Relaxed point defects in Li3PaS4 (P2/c)

Each is one defect in a periodic cell, named by the atoms that it adds and removes. Nearby atoms may have rearranged, and its site needn't be the most stable one. Unless it was free, the lattice is the bulk crystal's, which may come from another functional.

S in place of one Pa atom (Li18Pa5S25, charge -5), loosely relaxed in r2SCAN:
48
Lattice="-6.4967 7.6234 -0.0119 2.2986 7.6234 -6.2664 -4.1981 -7.6234 -6.2784" pbc="T T T"
Li -2.249 0.574 -11.164
Pa -5.662 2.679 -10.966
Li -5.755 7.37 -10.912
S -4.58 0.877 -9.532
S -2.158 3.391 -9.467
S -6.793 10.082 -9.541
S -7.857 2.869 -9.446
S -4.882 4.696 -9.433
S -7.909 6.595 -9.369
S -4.378 8.483 -9.329
Pa -0.251 4.754 -8.091
Li -6.411 8.281 -7.998
Li -3.636 10.345 -8.034
Li -3.528 6.842 -7.883
Li -3.455 -0.86 -7.806
Li -3.791 2.698 -7.731
Pa -6.931 4.786 -7.731
Li -3.522 -4.966 -7.613
Li -7.131 1.006 -7.54
S -5.913 -4.664 -6.4
S -2.604 -2.806 -6.367
S -5.788 -0.903 -6.378
S -9.213 0.787 -6.419
S -2.581 0.998 -6.265
S -5.822 2.927 -6.336
S -2.417 4.685 -6.3
S -5.759 6.607 -6.275
S 0.619 6.561 -6.339
S -2.489 12.185 -6.295
S -2.537 8.542 -6.206
S -5.773 10.564 -6.219
Li -4.567 -2.495 -4.909
Pa -1.484 2.751 -4.769
Li -1.456 6.67 -4.777
Li -1.463 -0.944 -4.714
Li -4.964 0.975 -4.737
Li -4.949 4.764 -4.7
Li -4.744 8.389 -4.738
Li -4.725 12.506 -4.749
S -3.58 -0.897 -3.167
S -0.414 1.01 -3.246
S -3.626 2.986 -3.196
S -3.639 6.677 -3.223
S -0.528 4.689 -3.141
S -6.787 4.938 -3.01
Li -2.629 0.777 -1.581
Pa -2.702 4.973 -1.611
Li -6.103 6.867 -1.559

S in place of one Pa atom (Li18Pa5S25, charge -2, atomic moments summing to 0.7 μB), loosely relaxed in r2SCAN:
48
Lattice="-6.4967 7.6234 -0.0119 2.2986 7.6234 -6.2664 -4.1981 -7.6234 -6.2784" pbc="T T T"
Pa -5.742 2.718 -10.967
Li -5.787 6.568 -10.894
Li -2.455 0.816 -10.823
S -4.731 8.624 -9.66
S -4.661 0.937 -9.499
S -4.795 4.704 -9.454
S -7.893 2.927 -9.426
S -7.93 6.66 -9.358
S -1.543 2.985 -9.249
Pa -0.357 4.863 -7.94
Li -3.697 10.485 -7.93
Li -3.574 -4.749 -7.753
Li -3.503 -0.898 -7.757
Li -6.742 1.003 -7.808
Li -3.632 2.816 -7.835
Li -7.038 8.554 -7.836
Pa -6.911 4.856 -7.739
Li -3.519 6.586 -7.583
S -2.585 -2.819 -6.357
S -5.707 2.982 -6.425
S 0.738 6.675 -6.356
S -5.898 -4.634 -6.281
S -5.8 -0.917 -6.329
S -5.765 6.702 -6.321
S -2.636 8.627 -6.27
S -5.859 10.562 -6.258
S -2.526 12.322 -6.278
S -2.588 0.973 -6.176
S -2.451 4.736 -6.199
S -9.011 0.995 -6.037
Li -4.825 0.947 -4.881
Li -1.432 6.752 -4.804
Li -4.602 -2.78 -4.719
Li -1.539 -1.002 -4.725
S -8.055 2.142 -4.694
Pa -1.497 2.736 -4.686
Li -4.974 4.807 -4.697
Li -4.782 8.402 -4.706
Li -4.777 12.577 -4.716
S -3.852 -0.916 -3.058
S -0.419 1.025 -3.112
S -3.664 2.99 -3.136
S -0.535 4.721 -3.126
S -7.009 4.773 -3.106
S -3.783 6.738 -3.032
Li -6.108 6.6 -1.805
Li -2.681 0.843 -1.571
Pa -2.679 4.982 -1.574

S in place of one Pa atom (Li18Pa5S25, charge -4, atomic moments summing to 0.7 μB), loosely relaxed in r2SCAN:
48
Lattice="-6.4967 7.6234 -0.0119 2.2986 7.6234 -6.2664 -4.1981 -7.6234 -6.2784" pbc="T T T"
Li -2.317 0.595 -11.164
Pa -5.674 2.673 -10.965
Li -5.788 7.236 -10.968
S -6.421 10.279 -9.747
S -4.565 0.889 -9.548
S -7.873 2.897 -9.465
S -1.932 3.14 -9.482
S -4.769 4.618 -9.391
S -7.853 6.634 -9.361
S -4.485 8.527 -9.318
Pa -0.223 4.79 -8.043
Li -3.586 10.374 -7.955
Li -6.527 8.302 -7.896
Li -3.449 -0.852 -7.828
Li -3.587 6.797 -7.812
Li -3.828 2.689 -7.727
Pa -6.916 4.783 -7.736
Li -3.533 -4.95 -7.616
Li -7.177 0.992 -7.52
S -5.904 -4.642 -6.369
S -2.605 -2.774 -6.395
S -5.808 -0.9 -6.36
S -9.241 0.824 -6.377
S -2.6 0.976 -6.254
S -5.835 2.921 -6.32
S -2.422 4.67 -6.334
S -5.746 6.605 -6.279
S 0.616 6.572 -6.324
S -5.804 10.53 -6.273
S -2.488 12.213 -6.281
S -2.551 8.551 -6.23
Li -4.623 -2.583 -4.933
Li -5.006 1.02 -4.808
Pa -1.504 2.739 -4.779
Li -1.476 6.673 -4.777
Li -1.491 -0.946 -4.739
Li -4.94 4.778 -4.695
Li -4.752 8.38 -4.726
Li -4.705 12.514 -4.732
S -0.45 1 -3.243
S -3.646 2.974 -3.182
S -0.54 4.691 -3.159
S -3.651 6.699 -3.196
S -3.695 -0.956 -3.143
S -6.756 4.999 -2.988
Li -2.652 0.793 -1.605
Pa -2.697 4.984 -1.606
Li -6.035 6.907 -1.559

Li in place of one S atom (Li19Pa6S23, charge +1), loosely relaxed in r2SCAN:
48
Lattice="-6.4967 7.6234 -0.0119 2.2986 7.6234 -6.2664 -4.1981 -7.6234 -6.2784" pbc="T T T"
Li -2.416 0.416 -11.049
Pa -5.724 2.743 -11.018
Li -5.71 6.772 -10.966
Li -2.772 3.038 -9.941
S -4.311 1.131 -9.527
S -7.825 2.935 -9.419
S -4.681 4.657 -9.411
S -4.677 8.588 -9.401
S -7.894 6.657 -9.342
Li -3.546 -0.734 -7.89
Li -3.588 10.351 -7.85
Li -3.616 -4.863 -7.803
Li -7.061 0.923 -7.801
Pa -6.817 4.904 -7.839
Pa -0.336 4.899 -7.847
Li -3.592 6.841 -7.849
Li -6.787 8.365 -7.722
Li -3.84 2.48 -7.416
S -5.8 -0.785 -6.446
S -2.534 4.494 -6.372
S -2.465 -2.937 -6.278
S -5.699 6.62 -6.313
S 0.705 6.622 -6.336
S -5.867 10.495 -6.328
S -2.484 12.327 -6.3
S -9.189 0.992 -6.153
S -5.904 2.925 -6.224
S -2.517 8.566 -6.239
S -5.747 -4.457 -6.13
S -2.572 0.849 -6.136
Li -4.58 -2.302 -5.09
Li -1.448 -0.915 -4.655
Pa -7.994 2.718 -4.677
Pa -1.473 2.666 -4.698
Li -4.724 4.885 -4.683
Li -1.444 6.757 -4.694
Li -4.741 8.379 -4.743
Li -4.75 12.458 -4.7
Li -4.765 0.794 -4.621
S -0.495 4.689 -3.155
S -3.787 -1.035 -3.128
S -0.397 0.951 -3.145
S -3.599 2.946 -3.1
S -6.958 4.684 -3.14
S -3.697 6.711 -3.132
Li -2.662 0.813 -1.65
Pa -2.628 4.979 -1.595
Li -5.885 6.852 -1.586

Li in place of one S atom (Li19Pa6S23, charge +3), relaxed in r2SCAN:
48
Lattice="-6.4967 7.6234 -0.0119 2.2986 7.6234 -6.2664 -4.1981 -7.6234 -6.2784" pbc="T T T"
Pa -5.647 2.74 -10.917
Li -2.693 0.65 -10.724
Li -5.49 6.473 -10.747
S -4.613 0.977 -9.366
S -1.277 2.995 -9.363
S -7.84 6.726 -9.351
S -4.641 8.626 -9.417
S -7.814 2.98 -9.348
S -4.667 4.664 -9.277
Li -3.71 -4.591 -7.995
Li -6.603 0.876 -7.97
Li -3.636 -0.703 -7.786
Li -3.582 2.736 -7.766
Pa -6.853 4.957 -7.792
Pa -0.386 5.019 -7.717
Li -3.601 6.909 -7.707
Li -6.872 8.547 -7.743
Li -3.507 10.394 -7.721
S -5.743 6.68 -6.253
S 0.801 6.749 -6.254
S -5.806 -4.61 -6.203
S -2.521 -3.048 -6.208
S -5.835 -0.863 -6.23
S -2.605 1.001 -6.166
S -5.916 2.927 -6.198
S -2.506 4.702 -6.205
S -5.867 10.656 -6.207
S -2.469 12.367 -6.158
S -2.559 8.639 -6.147
Li -2.076 -0.901 -4.768
Li -4.544 4.688 -4.805
Li -4.62 8.902 -4.739
Li -4.806 -2.714 -4.615
Li -4.764 0.836 -4.648
Pa -1.505 2.727 -4.623
Li -1.563 6.794 -4.611
Li -4.746 12.571 -4.636
Pa -7.91 2.847 -4.523
Li -5.952 6.766 -3.943
S -3.642 3.014 -3.068
S -0.543 4.783 -3.1
S -3.784 -0.9 -2.989
S -0.373 1.069 -3.024
S -6.969 4.756 -3.045
S -3.819 6.769 -2.938
Li -2.625 0.968 -1.488
Pa -2.649 4.986 -1.487
Li -5.911 6.517 -1.31

Li in place of one S atom (Li19Pa6S23, charge +2, atomic moments summing to 0.9 μB), loosely relaxed in r2SCAN:
48
Lattice="-6.4967 7.6234 -0.0119 2.2986 7.6234 -6.2664 -4.1981 -7.6234 -6.2784" pbc="T T T"
Pa -5.648 2.746 -10.915
Li -2.669 0.658 -10.705
Li -5.478 6.502 -10.71
S -4.62 0.967 -9.372
S -7.818 2.972 -9.367
S -4.636 8.592 -9.38
S -1.362 2.977 -9.338
S -4.674 4.661 -9.279
S -7.851 6.7 -9.335
Li -3.71 -4.572 -7.995
Li -6.593 0.902 -7.952
Li -3.617 -0.718 -7.782
Li -3.551 2.754 -7.788
Pa -6.858 4.928 -7.769
Pa -0.38 4.984 -7.75
Li -6.856 8.55 -7.772
Li -3.596 6.912 -7.733
Li -3.526 10.374 -7.73
S -5.818 -4.607 -6.217
S -2.55 -3.002 -6.238
S -5.826 -0.866 -6.232
S -2.61 1.007 -6.168
S -5.907 2.92 -6.226
S -2.506 4.71 -6.198
S -5.743 6.674 -6.244
S 0.785 6.741 -6.247
S -2.554 8.637 -6.151
S -5.854 10.632 -6.197
S -2.467 12.372 -6.152
Li -2.08 -0.901 -4.783
Li -4.567 4.67 -4.82
Li -4.617 8.9 -4.752
Li -4.79 -2.729 -4.604
Li -4.797 0.841 -4.63
Pa -1.505 2.746 -4.64
Li -1.532 6.786 -4.647
Li -4.758 12.571 -4.645
Pa -7.921 2.884 -4.464
Li -5.943 6.776 -3.934
S -3.636 3.015 -3.068
S -0.547 4.791 -3.105
S -3.78 -0.899 -3.01
S -0.373 1.085 -3.026
S -6.904 4.796 -3.003
S -3.802 6.792 -2.936
Li -2.619 0.938 -1.497
Pa -2.653 4.993 -1.491
Li -5.944 6.488 -1.306

Li in place of one Pa atom (Li19Pa5S24, charge -4), relaxed in r2SCAN:
48
Lattice="-6.4967 7.6234 -0.0119 2.2986 7.6234 -6.2664 -4.1981 -7.6234 -6.2784" pbc="T T T"
Li -2.243 0.819 -10.995
Pa -5.707 2.682 -10.949
Li -5.787 7.123 -10.913
S -4.577 0.92 -9.512
S -7.885 2.907 -9.437
S -1.405 2.956 -9.377
S -4.775 4.638 -9.411
S -7.929 6.613 -9.353
S -4.616 8.622 -9.44
Li -6.666 8.539 -8.138
Pa -0.314 4.825 -7.977
Li -3.686 7.001 -7.994
Li -3.712 10.345 -8.027
Li -3.62 2.77 -7.853
Li -3.481 -0.881 -7.755
Pa -6.906 4.826 -7.729
Li -3.526 -4.943 -7.646
Li -7.095 0.981 -7.54
S -5.893 -4.651 -6.297
S -2.575 -2.848 -6.335
S -5.782 -0.947 -6.341
S -9.161 0.927 -6.273
S -5.842 2.947 -6.314
S -2.455 4.655 -6.275
S 0.645 6.618 -6.323
S -5.769 6.652 -6.3
S -5.836 10.546 -6.252
S -2.506 12.24 -6.284
S -2.633 0.964 -6.202
S -2.585 8.562 -6.216
Li -1.465 6.703 -4.776
Li -4.582 -2.81 -4.741
Li -1.532 -0.98 -4.703
Li -5.012 0.885 -4.675
Li -8.048 2.562 -4.739
Pa -1.517 2.704 -4.732
Li -4.971 4.804 -4.678
Li -4.772 8.361 -4.73
Li -4.751 12.542 -4.721
S -0.442 0.975 -3.195
S -3.746 -0.957 -3.13
S -3.644 2.963 -3.137
S -0.542 4.681 -3.142
S -6.945 4.816 -3.08
S -3.714 6.679 -3.128
Li -2.68 0.792 -1.576
Pa -2.684 4.958 -1.579
Li -6.001 6.906 -1.489

Li in place of one Pa atom (Li19Pa5S24, charge -3, atomic moments summing to 0.6 μB), loosely relaxed in r2SCAN:
48
Lattice="-6.4967 7.6234 -0.0119 2.2986 7.6234 -6.2664 -4.1981 -7.6234 -6.2784" pbc="T T T"
Pa -5.726 2.677 -10.965
Li -2.274 0.862 -10.86
Li -5.803 6.828 -10.875
S -4.707 8.605 -9.579
S -4.596 0.918 -9.524
S -7.885 2.892 -9.423
S -1.411 2.977 -9.363
S -4.784 4.648 -9.429
S -7.959 6.598 -9.332
Li -6.719 8.534 -8.11
Li -3.726 10.362 -8.058
Pa -0.335 4.845 -7.961
Li -3.718 6.913 -8.024
Li -3.626 2.77 -7.849
Li -3.498 -0.891 -7.741
Pa -6.909 4.819 -7.729
Li -3.516 -4.919 -7.614
Li -7.043 0.95 -7.582
S 0.717 6.641 -6.353
S -5.89 -4.664 -6.293
S -2.564 -2.88 -6.301
S -5.767 -0.96 -6.347
S -5.837 2.944 -6.32
S -2.446 4.677 -6.252
S -5.759 6.661 -6.329
S -2.615 8.586 -6.267
S -5.834 10.552 -6.272
S -2.506 12.26 -6.287
S -2.614 0.964 -6.192
S -9.095 0.908 -6.119
Li -1.454 6.723 -4.801
Li -4.611 -2.794 -4.731
Li -1.536 -0.953 -4.703
Li -4.99 0.905 -4.748
Pa -1.494 2.706 -4.727
Li -7.993 2.923 -4.663
Li -4.926 4.824 -4.697
Li -4.771 8.366 -4.738
Li -4.756 12.535 -4.722
S -0.405 0.992 -3.15
S -3.769 -0.935 -3.117
S -3.644 2.964 -3.148
S -0.539 4.687 -3.145
S -6.967 4.795 -3.11
S -3.737 6.696 -3.081
Li -2.674 0.811 -1.577
Pa -2.669 4.945 -1.574
Li -5.992 6.725 -1.63

Pa in place of one S atom (Li18Pa7S23, charge +1), loosely relaxed in r2SCAN:
48
Lattice="-6.4967 7.6234 -0.0119 2.2986 7.6234 -6.2664 -4.1981 -7.6234 -6.2784" pbc="T T T"
Pa -1.945 1.353 -11.079
Pa -5.578 2.785 -11.145
Li -5.419 6.586 -10.791
Li -3.538 -1.143 -10.355
S -4.324 0.927 -9.669
S -7.722 2.903 -9.498
S -7.784 6.708 -9.515
S -4.663 8.581 -9.459
S -4.656 4.659 -9.375
S -1.516 3.172 -9.234
Li -3.629 -4.603 -8.093
Li -6.543 0.903 -8.024
Li -3.571 10.355 -7.974
Pa -0.27 5.063 -7.86
Li -3.596 6.913 -7.9
Pa -6.829 4.848 -7.836
Li -6.664 8.477 -7.776
Li -3.602 2.826 -7.743
Li -3.592 -0.802 -7.469
S -5.606 -4.588 -6.4
S -2.553 -2.907 -6.414
S 1.103 6.886 -6.41
S -5.796 -0.837 -6.298
S -2.536 1.024 -6.277
S -6.021 2.844 -6.293
S -2.428 4.801 -6.284
S -5.753 6.614 -6.331
S -2.531 8.637 -6.326
S -5.815 10.649 -6.348
S -2.476 12.368 -6.324
Li -4.403 12.113 -4.926
Li -4.679 -2.535 -4.76
Li -1.447 -0.832 -4.765
Pa -1.475 2.767 -4.75
Li -2.052 6.789 -4.811
Li -4.72 8.461 -4.753
Li -4.829 0.937 -4.674
Pa -8.3 2.64 -4.684
Li -4.807 4.839 -4.717
S -7.022 4.651 -3.276
S -0.337 1.057 -3.221
S -3.619 3.003 -3.187
S -0.488 4.748 -3.202
S -3.658 -0.842 -3.12
S -3.717 6.787 -3.07
Li -5.913 6.648 -2.017
Li -2.596 1.02 -1.708
Pa -2.631 4.968 -1.555

Pa in place of one S atom (Li18Pa7S23, charge +3), loosely relaxed in r2SCAN:
48
Lattice="-6.4967 7.6234 -0.0119 2.2986 7.6234 -6.2664 -4.1981 -7.6234 -6.2784" pbc="T T T"
Pa -1.844 1.266 -11.051
Pa -5.655 2.763 -11.081
Li -5.373 6.554 -10.822
Li -3.615 -1.164 -10.399
S -4.28 0.952 -9.721
S -7.755 2.907 -9.478
S -7.83 6.685 -9.514
S -4.688 8.556 -9.481
S -4.677 4.614 -9.385
S -1.495 3.133 -9.231
Li -3.573 -4.639 -8.11
Li -6.613 0.934 -7.951
Li -3.598 10.35 -8.01
Pa -0.264 5.054 -7.858
Li -3.596 6.909 -7.917
Pa -6.819 4.863 -7.806
Li -3.588 2.839 -7.719
Li -6.667 8.509 -7.745
Li -3.548 -0.83 -7.46
S -2.545 -2.924 -6.407
S 1.161 6.87 -6.412
S -5.685 -4.582 -6.302
S -5.779 -0.845 -6.34
S -2.548 1.025 -6.267
S -5.995 2.852 -6.284
S -2.415 4.799 -6.28
S -5.734 6.623 -6.332
S -2.532 8.675 -6.329
S -5.811 10.664 -6.338
S -2.396 12.37 -6.304
Li -2.122 6.795 -4.87
Li -4.401 12.168 -4.945
Li -1.463 -0.838 -4.763
Pa -1.479 2.762 -4.769
Li -4.77 8.485 -4.786
Li -4.688 -2.562 -4.749
Li -4.817 0.921 -4.681
Pa -8.263 2.658 -4.682
Li -4.815 4.831 -4.733
S -7.013 4.654 -3.261
S -0.35 1.071 -3.221
S -3.596 3.05 -3.164
S -0.482 4.727 -3.152
S -3.665 -0.86 -3.101
S -3.715 6.832 -3.075
Li -5.941 6.687 -2.08
Li -2.585 1.025 -1.712
Pa -2.623 5.034 -1.615

Pa in place of one S atom (Li18Pa7S23, charge +5, atomic moments summing to 1.7 μB), loosely relaxed in r2SCAN:
48
Lattice="-6.4967 7.6234 -0.0119 2.2986 7.6234 -6.2664 -4.1981 -7.6234 -6.2784" pbc="T T T"
Pa -5.987 6.791 -11.459
Pa -5.789 2.581 -11.037
Li -2.802 0.859 -10.931
Li -3.309 6.49 -9.945
S -4.692 8.446 -9.672
S -4.916 4.81 -9.635
S -7.959 6.72 -9.605
S -7.917 2.95 -9.483
S -1.379 2.978 -9.521
S -4.705 0.916 -9.441
Li -3.752 -4.679 -8.199
Li -6.631 1.256 -8.032
Li -3.527 2.702 -7.932
Pa -6.988 4.919 -7.937
Pa -0.386 4.998 -7.896
Li -3.627 10.25 -7.866
Li -3.724 -0.753 -7.806
Li -7.006 8.589 -7.821
Li -3.788 6.725 -7.298
S -5.98 -4.768 -6.41
S -2.634 -3.08 -6.447
S -5.945 2.949 -6.399
S -2.592 4.748 -6.433
S -5.976 6.628 -6.354
S 0.84 6.697 -6.381
S -5.962 10.615 -6.376
S -2.645 1.01 -6.334
S -2.647 12.096 -6.299
S -2.712 8.482 -6.205
S -5.704 -1.204 -6.05
Li -4.655 -3.219 -5.058
Li -4.879 4.759 -5.014
Li -4.665 1.088 -4.895
Li -1.258 6.752 -4.925
Li -4.969 8.672 -4.926
Li -1.572 -0.719 -4.809
Pa -1.625 2.801 -4.805
Li -4.936 12.433 -4.804
Pa -7.973 2.891 -4.669
S -0.456 1.116 -3.323
S -3.802 3.133 -3.287
S -6.959 4.715 -3.174
S -0.675 4.84 -3.234
S -3.505 -0.762 -3.122
Li -6.394 6.873 -1.99
Li -2.607 0.944 -1.597
Pa -2.753 4.927 -1.608
S -4.134 7.262 -1.548

Pa in place of one S atom (Li18Pa7S23, charge -1), loosely relaxed in r2SCAN:
48
Lattice="-6.4967 7.6234 -0.0119 2.2986 7.6234 -6.2664 -4.1981 -7.6234 -6.2784" pbc="T T T"
Li -2.339 0.322 -11.1
Pa -5.557 2.823 -11.027
Li -5.755 6.906 -10.984
Pa -2.135 3.646 -9.57
S -3.893 1.375 -9.477
S -7.729 2.844 -9.436
S -4.635 4.797 -9.402
S -7.821 6.568 -9.394
S -4.78 8.672 -9.416
Li -3.389 -0.754 -8.017
Pa -0.305 4.674 -7.884
Li -3.681 6.975 -7.905
Li -3.56 10.343 -7.877
Li -3.641 -4.861 -7.842
Li -7.348 0.946 -7.757
Pa -6.775 4.828 -7.812
Li -6.632 8.363 -7.759
Li -4.101 2.146 -7.153
S -5.837 -0.576 -6.627
S -2.655 4.202 -6.572
S -2.495 -2.816 -6.445
S 0.634 6.474 -6.301
S -5.657 6.598 -6.289
S -2.348 8.565 -6.252
S -2.464 12.34 -6.299
S -9.268 0.97 -6.225
S -5.785 10.371 -6.191
S -6.141 2.891 -6.058
S -5.5 -4.133 -5.955
S -2.607 0.685 -6.011
Li -4.297 -1.754 -5.453
Li -1.539 6.615 -4.814
Pa -1.498 2.599 -4.691
Li -4.691 8.411 -4.734
Li -4.717 12.354 -4.716
Li -1.286 -0.963 -4.625
Pa -8.443 2.868 -4.552
Li -4.864 4.8 -4.615
Li -5.008 0.951 -4.521
S -3.897 -1.178 -3.175
S -0.512 4.679 -3.236
S -3.687 6.655 -3.199
S -0.437 0.911 -3.08
S -3.619 2.902 -3.077
S -6.929 4.696 -3.134
Li -2.715 0.568 -1.741
Pa -2.598 4.985 -1.587
Li -5.973 6.747 -1.55

Pa in place of one S atom (Li18Pa7S23, charge +2, atomic moments summing to 0.7 μB), loosely relaxed in r2SCAN:
48
Lattice="-6.4967 7.6234 -0.0119 2.2986 7.6234 -6.2664 -4.1981 -7.6234 -6.2784" pbc="T T T"
Pa -2.123 1.188 -11.108
Pa -5.685 2.779 -11.105
Li -5.371 6.571 -10.839
Li -3.682 -1.166 -10.323
S -4.403 0.952 -9.609
S -7.781 2.934 -9.461
S -7.869 6.691 -9.518
S -4.648 8.561 -9.483
S -1.405 3.062 -9.362
S -4.653 4.66 -9.413
Li -3.54 -4.649 -8.129
Li -6.535 0.921 -7.99
Pa -0.304 5.012 -7.888
Li -3.569 6.9 -7.927
Li -3.583 10.347 -7.95
Li -3.529 2.846 -7.784
Pa -6.787 4.89 -7.841
Li -6.683 8.544 -7.768
Li -3.552 -0.845 -7.437
S -5.705 -4.604 -6.367
S -2.507 -2.958 -6.392
S -5.86 2.883 -6.351
S 1.051 6.812 -6.383
S -5.778 -0.86 -6.323
S -2.53 1.007 -6.277
S -2.472 4.753 -6.28
S -5.747 6.654 -6.348
S -2.567 8.641 -6.336
S -5.82 10.613 -6.309
S -2.454 12.405 -6.306
Li -2.128 6.775 -4.873
Li -4.45 12.178 -4.932
Pa -1.491 2.752 -4.751
Li -4.782 8.483 -4.779
Li -4.672 -2.559 -4.729
Li -1.454 -0.812 -4.73
Li -4.767 0.882 -4.685
Li -4.752 4.879 -4.739
Pa -7.961 2.84 -4.619
S -3.677 -0.848 -3.155
S -0.365 1.061 -3.197
S -3.623 3.027 -3.174
S -6.896 4.76 -3.181
S -0.498 4.699 -3.142
S -3.716 6.829 -3.071
Li -5.924 6.714 -2
Li -2.649 1.011 -1.732
Pa -2.652 5.004 -1.598

Pa in place of one S atom (Li18Pa7S23, charge +4, atomic moments summing to 2.4 μB), loosely relaxed in r2SCAN:
48
Lattice="-6.4967 7.6234 -0.0119 2.2986 7.6234 -6.2664 -4.1981 -7.6234 -6.2784" pbc="T T T"
Pa -5.715 2.802 -11.111
Pa -2.206 1.152 -11.026
Li -5.352 6.531 -10.945
Li -3.835 -1.179 -10.313
S -4.433 0.992 -9.586
S -4.69 8.55 -9.553
S -7.781 2.959 -9.455
S -7.954 6.706 -9.488
S -1.324 3.058 -9.389
S -4.655 4.673 -9.432
Li -3.522 -4.724 -8.139
Li -6.516 0.888 -8.017
Pa -6.768 4.904 -7.874
Li -3.593 6.898 -7.944
Li -3.563 10.403 -7.91
Li -3.531 2.83 -7.768
Pa -0.32 5.021 -7.845
Li -6.743 8.572 -7.76
Li -3.522 -0.883 -7.42
S -2.466 -3.041 -6.368
S -5.806 2.913 -6.362
S -5.741 6.66 -6.374
S 1.004 6.834 -6.36
S -2.599 8.686 -6.365
S -5.719 -4.632 -6.328
S -5.749 -0.882 -6.344
S -2.524 0.988 -6.263
S -2.457 4.744 -6.3
S -5.833 10.658 -6.336
S -2.449 12.443 -6.319
Li -2.235 6.804 -4.974
Li -4.457 12.242 -4.92
Li -4.787 8.492 -4.774
Li -4.703 -2.601 -4.72
Li -1.421 -0.777 -4.702
Li -4.707 0.841 -4.727
Pa -1.479 2.726 -4.743
Li -4.696 4.925 -4.741
Pa -7.819 2.894 -4.634
S -0.355 1.028 -3.192
S -3.617 3.03 -3.174
S -3.673 -0.892 -3.113
S -0.471 4.626 -3.102
S -6.909 4.789 -3.119
S -3.696 6.819 -3.093
Li -5.878 6.728 -1.957
Li -2.651 1.025 -1.71
Pa -2.63 4.996 -1.603

Pa in place of one S atom (Li18Pa7S23, charge +6, atomic moments summing to 0.8 μB), loosely relaxed in r2SCAN:
48
Lattice="-6.4967 7.6234 -0.0119 2.2986 7.6234 -6.2664 -4.1981 -7.6234 -6.2784" pbc="T T T"
Pa -6.004 6.808 -11.409
Pa -5.784 2.58 -11.039
Li -2.824 0.855 -10.939
Li -3.306 6.475 -9.916
S -4.688 8.456 -9.681
S -4.937 4.822 -9.621
S -7.98 6.734 -9.614
S -7.91 2.953 -9.487
S -1.362 2.967 -9.535
S -4.709 0.912 -9.436
Li -3.733 -4.693 -8.206
Li -6.633 1.264 -8.034
Li -3.519 2.695 -7.926
Pa -7.011 4.916 -7.91
Pa -0.4 5.02 -7.884
Li -3.653 10.257 -7.858
Li -3.721 -0.747 -7.814
Li -7.004 8.595 -7.813
Li -3.781 6.721 -7.271
S -5.99 -4.756 -6.451
S -2.65 -3.088 -6.429
S -5.949 2.941 -6.384
S -2.587 4.738 -6.428
S -5.975 6.634 -6.355
S 0.848 6.708 -6.381
S -5.942 10.622 -6.385
S -2.654 0.993 -6.339
S -2.61 12.121 -6.314
S -2.709 8.506 -6.221
S -5.752 -1.248 -6.041
Li -4.667 -3.24 -5.047
Li -4.878 4.769 -5.02
Li -4.644 1.089 -4.865
Li -1.269 6.76 -4.945
Li -4.957 8.674 -4.936
Li -1.563 -0.726 -4.809
Pa -1.609 2.779 -4.83
Li -4.954 12.436 -4.808
Pa -7.98 2.912 -4.697
S -0.438 1.116 -3.337
S -3.79 3.152 -3.28
S -6.956 4.701 -3.179
S -0.675 4.843 -3.228
S -3.499 -0.761 -3.142
Li -6.39 6.873 -1.996
Li -2.608 0.931 -1.604
Pa -2.728 4.905 -1.646
S -4.126 7.254 -1.5

Pa in place of one Li atom (Li17Pa7S24, charge +4), loosely relaxed in r2SCAN:
48
Lattice="-6.4967 7.6234 -0.0119 2.2986 7.6234 -6.2664 -4.1981 -7.6234 -6.2784" pbc="T T T"
Pa -2.483 0.864 -10.99
Pa -5.935 2.791 -11.043
Li -5.536 6.662 -10.996
S -4.626 0.984 -9.513
S -1.341 2.834 -9.498
S -4.781 4.648 -9.461
S -4.579 8.564 -9.476
S -7.924 2.969 -9.358
S -8.004 6.701 -9.393
Li -3.619 -4.829 -7.948
Pa -0.425 4.879 -7.856
Li -3.614 10.363 -7.851
Li -6.86 0.863 -7.847
Pa -6.814 4.9 -7.802
Li -3.606 6.839 -7.835
Li -3.645 -0.857 -7.665
Li -3.618 2.748 -7.738
Li -6.811 8.541 -7.735
S -5.791 -0.971 -6.339
S -5.784 2.904 -6.332
S -2.521 4.665 -6.312
S -5.76 6.658 -6.347
S 0.711 6.694 -6.286
S -5.893 10.611 -6.304
S -2.551 12.367 -6.321
S -5.894 -4.77 -6.203
S -2.43 -3.002 -6.235
S -2.589 0.941 -6.24
S -9.118 0.97 -6.196
S -2.662 8.601 -6.228
Li -4.777 -2.703 -4.737
Li -1.508 -0.866 -4.709
Li -4.702 0.724 -4.736
Pa -1.535 2.673 -4.702
Pa -7.785 2.753 -4.678
Li -4.683 4.937 -4.729
Li -1.716 6.684 -4.72
Li -4.84 8.37 -4.703
Li -4.882 12.396 -4.665
S -0.458 0.954 -3.166
S -3.76 -1.01 -3.086
S -3.673 2.98 -3.138
S -7.018 4.702 -3.081
S -0.548 4.678 -3.124
S -3.736 6.728 -3.106
Li -5.899 6.799 -1.772
Li -2.749 0.945 -1.691
Pa -2.689 4.956 -1.612
